Relaxed structures from a DFT study of Ir on W's site at the 1/2⟨111⟩ edge dislocation in W (Im-3m)

They can include metastable forms and reference structures, such as a clean host or a free molecule. Learned potentials proposed many of the starting structures, and made any amorphous part.

The defect in the dipole's cell (IrW608), relaxed in PBEsol with the first 428 atoms held:
609
Lattice="39.8148 0 0 0.4843 31.2347 -2.5757 0 0 7.7272" pbc="T T T"
W 0.711 15.689 -1.291
W 3.355 15.82 -1.294
W 16.659 15.759 -1.286
W 6.01 15.929 -1.294
W 14.012 15.882 -1.284
W 8.679 15.984 -1.291
W 11.351 15.967 -1.287
W 0.592 20.234 -1.29
W 3.272 20.339 -1.292
W 16.762 20.297 -1.286
W 5.967 20.417 -1.292
W 11.377 20.444 -1.288
W 14.076 20.389 -1.286
W 8.672 20.455 -1.29
W 0.388 24.712 -1.285
W 3.152 24.807 -1.289
W 16.925 24.777 -1.291
W 5.909 24.88 -1.291
W 8.663 24.918 -1.29
W 11.415 24.911 -1.289
W 14.168 24.861 -1.289
W 37.164 28.962 -1.287
W 40.011 29.091 -1.287
W 3.028 29.21 -1.289
W 17.08 29.177 -1.29
W 5.849 29.31 -1.29
W 14.257 29.289 -1.29
W 8.653 29.368 -1.291
W 11.45 29.361 -1.29
W 5.374 9.097 -0.057
W 7.901 9.272 -0.063
W 0.574 0.068 -0.001
W 17.627 0.074 -0.002
W 3.426 0.197 -0.001
W 14.772 0.211 -0.003
W 6.273 0.311 -0.003
W 11.928 0.324 0
W 9.102 0.365 -0.002
W 26.237 4.12 -0.001
W 29.012 4.095 0
W 31.789 4.123 0.001
W 23.455 4.192 0
W 34.573 4.195 0
W 20.657 4.295 0.002
W 37.372 4.295 -0.003
W 0.37 4.408 -0.006
W 17.84 4.415 0.005
W 3.21 4.536 -0.01
W 14.991 4.553 0.006
W 6.105 4.687 -0.01
W 12.079 4.715 -0.001
W 9.093 4.819 0
W 23.569 8.638 -0.002
W 26.292 8.576 -0.002
W 29.019 8.553 -0.001
W 31.748 8.574 0.001
W 34.474 8.634 0.002
W 20.855 8.729 0.001
W 37.193 8.722 -0.002
W 18.154 8.838 0.008
W 39.901 8.827 -0.008
W 2.76 8.949 -0.023
W 15.489 8.968 0.026
W 10.375 9.293 0.041
W 37.052 13.234 0.002
W 21.007 13.252 -0.003
W 18.364 13.384 -0.001
W 39.701 13.363 0
W 2.523 13.502 -0.004
W 15.731 13.528 0.002
W 5.157 13.643 -0.005
W 7.801 13.742 -0.004
W 13.098 13.666 0.002
W 10.452 13.753 0
W 39.592 17.923 -0.003
W 2.43 18.047 -0.005
W 5.097 18.148 -0.005
W 15.82 18.071 0.002
W 7.779 18.21 -0.003
W 10.468 18.217 0
W 13.151 18.166 0.002
W 39.41 22.452 0.003
W 2.308 22.552 -0.002
W 5.031 22.632 -0.004
W 15.933 22.578 -0.001
W 7.758 22.681 -0.003
W 10.486 22.687 -0.001
W 13.212 22.651 0
W 39.164 26.873 0.003
W 2.158 26.983 0
W 16.072 27.02 -0.002
W 4.952 27.076 -0.002
W 7.733 27.134 -0.003
W 10.508 27.145 -0.002
W 13.285 27.104 -0.001
W 21.919 31.124 0
W 36.119 31.087 -0.002
W 38.972 31.217 -0.001
W 12.895 9.13 0.063
W 7.845 6.914 1.249
W 25.276 1.925 1.288
W 28.078 1.872 1.288
W 30.875 1.887 1.288
W 22.458 2.027 1.288
W 33.685 1.962 1.288
W 36.509 2.071 1.286
W 19.623 2.152 1.289
W 39.346 2.193 1.285
W 2.385 2.325 1.284
W 16.77 2.29 1.288
W 13.895 2.44 1.286
W 5.261 2.468 1.286
W 8.141 2.579 1.282
W 11.014 2.568 1.288
W 28.098 6.325 1.287
W 30.85 6.332 1.288
W 22.591 6.436 1.289
W 25.346 6.362 1.287
W 33.605 6.383 1.288
W 19.829 6.534 1.292
W 36.365 6.465 1.286
W 17.058 6.646 1.3
W 39.13 6.564 1.281
W 2.091 6.674 1.271
W 4.908 6.789 1.259
W 14.248 6.765 1.31
W 11.331 6.902 1.325
W 25.418 10.831 1.284
W 28.12 10.79 1.286
W 30.826 10.796 1.288
W 33.528 10.847 1.29
W 22.728 10.913 1.284
W 36.219 10.936 1.29
W 20.054 11.022 1.287
W 38.894 11.047 1.287
W 17.401 11.149 1.293
W 1.731 11.175 1.279
W 4.355 11.326 1.27
W 14.775 11.3 1.302
W 6.958 11.479 1.267
W 9.565 11.543 1.288
W 12.173 11.461 1.306
W 38.766 15.598 1.287
W 1.592 15.734 1.284
W 17.539 15.714 1.289
W 14.896 15.844 1.292
W 4.239 15.86 1.281
W 12.24 15.945 1.29
W 6.899 15.955 1.283
W 9.57 15.986 1.287
W 1.483 20.271 1.284
W 4.169 20.369 1.283
W 6.868 20.435 1.285
W 12.278 20.431 1.289
W 14.973 20.361 1.29
W 9.574 20.457 1.287
W 1.309 24.746 1.289
W 4.072 24.835 1.286
W 15.086 24.836 1.286
W 6.828 24.898 1.285
W 9.58 24.921 1.286
W 12.332 24.899 1.287
W 38.115 29.006 1.289
W 1.141 29.131 1.288
W 18.025 29.135 1.285
W 3.97 29.246 1.286
W 6.786 29.336 1.285
W 12.383 29.343 1.285
W 15.196 29.255 1.286
W 9.586 29.374 1.285
W 3.644 8.994 2.544
W 6.228 9.16 2.504
W 8.746 9.3 2.54
W 18.579 0.028 2.575
W 1.525 0.112 2.575
W 4.377 0.238 2.574
W 15.724 0.166 2.573
W 7.218 0.338 2.571
W 12.874 0.291 2.574
W 10.042 0.362 2.574
W 27.163 4.106 2.575
W 29.937 4.099 2.576
W 32.716 4.143 2.576
W 24.384 4.164 2.575
W 35.505 4.226 2.575
W 21.591 4.258 2.577
W 38.308 4.331 2.572
W 1.313 4.449 2.568
W 18.781 4.373 2.579
W 15.946 4.505 2.583
W 4.167 4.583 2.566
W 7.089 4.737 2.574
W 13.058 4.661 2.581
W 10.076 4.81 2.566
W 24.476 8.614 2.573
W 27.2 8.563 2.574
W 29.928 8.555 2.576
W 32.656 8.59 2.577
W 21.758 8.696 2.575
W 35.381 8.661 2.577
W 19.052 8.8 2.581
W 38.098 8.755 2.572
W 0.982 8.865 2.564
W 16.375 8.921 2.593
W 13.754 9.07 2.625
W 11.222 9.255 2.642
W 35.28 13.158 2.579
W 19.244 13.339 2.574
W 37.936 13.276 2.577
W 0.766 13.408 2.574
W 16.608 13.479 2.577
W 3.401 13.55 2.571
W 13.976 13.623 2.578
W 6.037 13.683 2.571
W 11.336 13.732 2.577
W 8.685 13.758 2.573
W 0.66 17.966 2.572
W 16.705 18.033 2.577
W 3.317 18.084 2.57
W 14.043 18.138 2.578
W 5.99 18.174 2.571
W 8.675 18.219 2.573
W 11.364 18.205 2.576
W 0.498 22.487 2.577
W 16.838 22.548 2.574
W 3.215 22.581 2.572
W 14.12 22.63 2.576
W 5.939 22.653 2.572
W 8.667 22.688 2.573
W 11.395 22.68 2.575
W 40.102 26.911 2.577
W 3.09 27.016 2.574
W 17.005 26.986 2.572
W 5.88 27.1 2.573
W 8.658 27.144 2.573
W 11.433 27.137 2.574
W 14.212 27.08 2.574
W 34.218 31.004 2.575
W 37.07 31.13 2.574
W 20.015 31.216 2.575
W 3.022 6.712 3.841
W 5.87 6.835 3.829
W 5.223 11.382 3.842
W 7.826 11.514 3.846
W 26.212 1.9 3.864
W 29.01 1.869 3.864
W 31.81 1.906 3.864
W 23.399 1.989 3.863
W 34.625 1.996 3.863
W 20.57 2.109 3.864
W 37.454 2.111 3.861
W 0.48 2.236 3.86
W 17.724 2.243 3.864
W 3.342 2.372 3.86
W 14.856 2.39 3.862
W 6.223 2.512 3.862
W 11.973 2.532 3.86
W 9.099 2.584 3.859
W 26.263 6.345 3.862
W 29.015 6.322 3.863
W 31.768 6.345 3.864
W 23.51 6.408 3.863
W 34.524 6.407 3.863
W 20.75 6.499 3.866
W 37.286 6.497 3.86
W 0.238 6.599 3.854
W 17.984 6.607 3.872
W 15.193 6.724 3.884
W 8.96 6.919 3.85
W 12.319 6.864 3.899
W 26.318 10.813 3.861
W 29.022 10.786 3.862
W 31.728 10.808 3.864
W 23.624 10.882 3.859
W 34.427 10.874 3.866
W 20.943 10.983 3.861
W 37.113 10.971 3.865
W 18.283 11.105 3.866
W 39.78 11.088 3.86
W 2.609 11.222 3.852
W 15.648 11.246 3.874
W 13.041 11.413 3.883
W 10.437 11.53 3.874
W 39.646 15.643 3.862
W 18.419 15.668 3.863
W 2.473 15.778 3.858
W 15.778 15.802 3.867
W 5.124 15.897 3.857
W 13.127 15.916 3.867
W 7.788 15.974 3.86
W 10.46 15.981 3.864
W 39.518 20.195 3.863
W 2.377 20.306 3.859
W 15.868 20.331 3.865
W 5.068 20.395 3.859
W 7.77 20.447 3.861
W 13.178 20.412 3.865
W 10.476 20.453 3.863
W 39.28 24.678 3.868
W 2.231 24.778 3.863
W 16.005 24.808 3.861
W 4.99 24.859 3.861
W 7.746 24.911 3.861
W 10.498 24.919 3.862
W 13.25 24.882 3.862
W 39.063 29.049 3.864
W 18.971 29.092 3.86
W 2.086 29.171 3.863
W 16.137 29.217 3.861
W 4.91 29.28 3.861
W 13.319 29.319 3.861
W 7.72 29.356 3.861
W 10.518 29.371 3.861
W 16.676 0.12 5.149
W 5.325 0.277 5.149
W 13.822 0.253 5.149
W 8.161 0.356 5.148
W 36.438 4.259 5.149
W 39.246 4.369 5.146
W 2.259 4.491 5.142
W 5.133 4.634 5.141
W 11.078 4.768 5.137
W 25.384 8.593 5.149
W 39.001 8.79 5.146
W 1.873 8.905 5.135
W 4.513 9.043 5.108
W 7.064 9.223 5.073
W 20.125 13.295 5.148
W 1.645 13.455 5.149
W 4.278 13.598 5.146
W 6.918 13.717 5.147
W 38.711 17.879 5.149
W 1.544 18.008 5.147
W 4.206 18.118 5.146
W 6.884 18.195 5.147
W 4.122 22.608 5.147
W 6.848 22.669 5.148
W 17.939 26.949 5.147
W 6.806 27.119 5.148
W 9.583 27.148 5.149
W 15.141 27.052 5.149
W 39.438 0.025 5.15
W 2.475 0.155 5.151
W 10.984 0.347 5.151
W 25.311 4.14 5.151
W 28.088 4.098 5.151
W 30.863 4.108 5.152
W 22.524 4.224 5.152
W 33.644 4.167 5.151
W 19.72 4.334 5.154
W 16.896 4.459 5.158
W 14.028 4.606 5.156
W 8.095 4.783 5.159
W 28.11 8.556 5.15
W 30.838 8.562 5.152
W 33.565 8.611 5.153
W 22.663 8.666 5.15
W 36.287 8.69 5.151
W 19.952 8.763 5.154
W 17.263 8.878 5.163
W 14.616 9.017 5.187
W 12.057 9.2 5.225
W 9.556 9.3 5.156
W 36.167 13.195 5.154
W 38.819 13.319 5.152
W 17.486 13.431 5.151
W 14.854 13.577 5.154
W 12.218 13.703 5.154
W 9.568 13.762 5.15
W 17.589 17.992 5.153
W 14.932 18.106 5.154
W 9.572 18.221 5.15
W 12.259 18.189 5.153
W 1.403 22.52 5.151
W 15.027 22.606 5.151
W 9.577 22.69 5.15
W 12.304 22.668 5.151
W 38.225 26.834 5.155
W 1.223 26.947 5.152
W 4.022 27.047 5.15
W 12.358 27.123 5.15
W 35.168 31.045 5.15
W 20.968 31.17 5.151
W 38.021 31.173 5.15
W 27.145 1.883 6.44
W 29.943 1.875 6.44
W 32.746 1.932 6.439
W 24.338 1.955 6.439
W 35.567 2.032 6.438
W 21.515 2.067 6.44
W 18.675 2.197 6.44
W 38.399 2.151 6.436
W 1.431 2.28 6.436
W 15.814 2.339 6.439
W 4.301 2.42 6.437
W 12.933 2.49 6.436
W 7.182 2.55 6.436
W 10.057 2.582 6.439
W 27.181 6.332 6.438
W 29.933 6.325 6.439
W 24.428 6.383 6.439
W 32.686 6.362 6.44
W 35.444 6.435 6.438
W 21.671 6.467 6.441
W 38.208 6.53 6.435
W 1.163 6.636 6.426
W 18.907 6.569 6.446
W 3.961 6.749 6.413
W 6.849 6.882 6.393
W 27.219 10.799 6.437
W 29.924 10.788 6.439
W 32.629 10.825 6.441
W 21.835 10.947 6.436
W 24.52 10.855 6.435
W 35.324 10.903 6.442
W 38.005 11.008 6.439
W 0.849 11.131 6.433
W 19.167 11.063 6.44
W 16.523 11.196 6.447
W 3.483 11.273 6.424
W 6.089 11.435 6.417
W 8.694 11.537 6.429
W 37.886 15.553 6.44
W 16.128 6.685 6.456
W 13.293 6.811 6.466
W 10.273 6.922 6.451
W 13.906 11.357 6.457
W 11.304 11.501 6.455
W 27.269 19.724 -1.291
W 29.874 19.727 -1.281
W 32.48 19.838 -1.265
W 24.671 19.873 -1.318
W 22.061 20.042 -1.301
W 35.097 19.983 -1.273
W 37.74 20.113 -1.283
W 19.423 20.18 -1.292
W 28.675 24.264 -1.28
W 25.313 24.406 -1.329
W 34.649 24.497 -1.261
W 22.473 24.559 -1.308
W 37.435 24.604 -1.276
W 19.689 24.677 -1.298
W 28.551 28.647 -1.285
W 25.684 28.73 -1.29
W 31.425 28.703 -1.286
W 34.307 28.834 -1.285
W 22.796 28.896 -1.289
W 19.925 29.045 -1.291
W 31.792 24.39 -1.24
W 26.506 22.02 -0.126
W 23.96 22.216 -0.05
W 29.026 13.024 0
W 23.664 13.136 -0.005
W 26.338 13.052 -0.004
W 31.713 13.051 0.002
W 34.389 13.129 0.004
W 26.366 17.519 0.001
W 29.021 17.489 -0.002
W 31.668 17.545 0.001
W 23.733 17.66 -0.007
W 34.308 17.659 0.005
W 21.104 17.808 -0.004
W 36.945 17.792 0.001
W 18.469 17.947 0.001
W 34.057 22.213 0.04
W 36.713 22.338 0.015
W 21.323 22.364 -0.018
W 18.643 22.482 -0.006
W 27.576 26.417 0.002
W 30.549 26.474 0.002
W 24.597 26.616 -0.007
W 33.49 26.627 0.014
W 21.712 26.782 -0.009
W 36.346 26.754 0.01
W 18.879 26.911 -0.005
W 27.614 30.886 0
W 30.435 30.887 0.004
W 24.781 30.98 -0.002
W 33.272 30.971 0.001
W 28.978 21.937 0.051
W 31.479 22.052 0.083
W 26.314 24.344 1.245
W 25.467 15.322 1.283
W 28.135 15.256 1.286
W 30.807 15.277 1.29
W 22.816 15.437 1.283
W 33.47 15.355 1.292
W 36.121 15.47 1.291
W 20.176 15.573 1.285
W 28.142 19.701 1.283
W 25.54 19.82 1.26
W 30.746 19.754 1.314
W 33.35 19.883 1.311
W 22.936 19.988 1.27
W 35.974 20.028 1.298
W 20.306 20.137 1.281
W 38.626 20.155 1.29
W 17.651 20.261 1.288
W 29.798 24.303 1.337
W 32.758 24.425 1.322
W 23.417 24.515 1.263
W 35.583 24.531 1.31
W 20.615 24.638 1.274
W 38.359 24.641 1.296
W 17.846 24.747 1.283
W 29.505 28.646 1.294
W 26.642 28.686 1.285
W 32.384 28.743 1.288
W 23.76 28.838 1.288
W 35.263 28.878 1.291
W 20.879 28.998 1.286
W 27.331 21.957 2.487
W 24.822 22.157 2.51
W 22.21 22.32 2.549
W 27.234 13.038 2.572
W 29.923 13.025 2.577
W 24.554 13.103 2.571
W 32.607 13.073 2.579
W 21.891 13.21 2.571
W 27.255 17.508 2.574
W 29.911 17.481 2.573
W 24.615 17.615 2.574
W 32.551 17.578 2.582
W 35.187 17.703 2.581
W 21.983 17.759 2.57
W 37.826 17.837 2.576
W 19.349 17.903 2.575
W 32.324 22.114 2.645
W 34.936 22.256 2.605
W 19.539 22.446 2.567
W 37.606 22.376 2.586
W 28.55 26.396 2.582
W 25.585 26.542 2.574
W 31.547 26.532 2.584
W 22.664 26.733 2.566
W 34.447 26.672 2.589
W 37.288 26.795 2.583
W 19.819 26.871 2.569
W 25.728 30.941 2.573
W 28.555 30.874 2.577
W 31.378 30.908 2.579
W 22.879 31.071 2.575
W 29.797 21.956 2.688
W 23.807 19.935 3.843
W 24.361 24.474 3.83
W 21.542 24.599 3.846
W 26.355 15.294 3.86
W 29.026 15.257 3.864
W 31.697 15.295 3.868
W 23.698 15.395 3.856
W 34.354 15.391 3.868
W 21.055 15.527 3.859
W 37.002 15.512 3.865
W 29.017 19.688 3.859
W 26.413 19.779 3.852
W 31.616 19.791 3.896
W 34.223 19.935 3.882
W 21.186 20.091 3.853
W 36.857 20.071 3.872
W 18.539 20.221 3.862
W 27.349 24.256 3.865
W 30.847 24.347 3.915
W 33.714 24.464 3.894
W 36.512 24.568 3.88
W 18.768 24.712 3.856
W 27.597 28.658 3.862
W 30.465 28.668 3.868
W 24.721 28.782 3.863
W 33.347 28.788 3.865
W 21.836 28.948 3.862
W 36.218 28.922 3.866
W 28.13 13.026 5.15
W 25.445 13.076 5.146
W 22.775 13.17 5.147
W 25.492 17.57 5.147
W 22.858 17.708 5.145
W 20.229 17.857 5.15
Ir 28.147 21.863 5.133
W 25.653 22.112 5.06
W 23.084 22.271 5.114
W 20.435 22.407 5.139
W 17.74 22.516 5.148
W 29.551 26.423 5.146
W 23.627 26.678 5.143
W 20.763 26.828 5.143
W 26.673 30.91 5.149
W 30.818 13.036 5.154
W 33.499 13.098 5.154
W 28.138 17.488 5.151
W 30.789 17.512 5.155
W 33.43 17.616 5.157
W 36.066 17.748 5.155
W 30.635 22.03 5.245
W 33.184 22.169 5.204
W 35.819 22.299 5.173
W 38.507 22.413 5.158
W 26.576 26.469 5.158
W 32.523 26.582 5.168
W 35.398 26.713 5.163
W 29.493 30.876 5.154
W 32.324 30.937 5.154
W 23.831 31.024 5.151
W 27.245 15.273 6.436
W 29.917 15.262 6.441
W 32.584 15.324 6.445
W 24.58 15.353 6.433
W 35.238 15.429 6.443
W 21.935 15.482 6.434
W 19.296 15.62 6.438
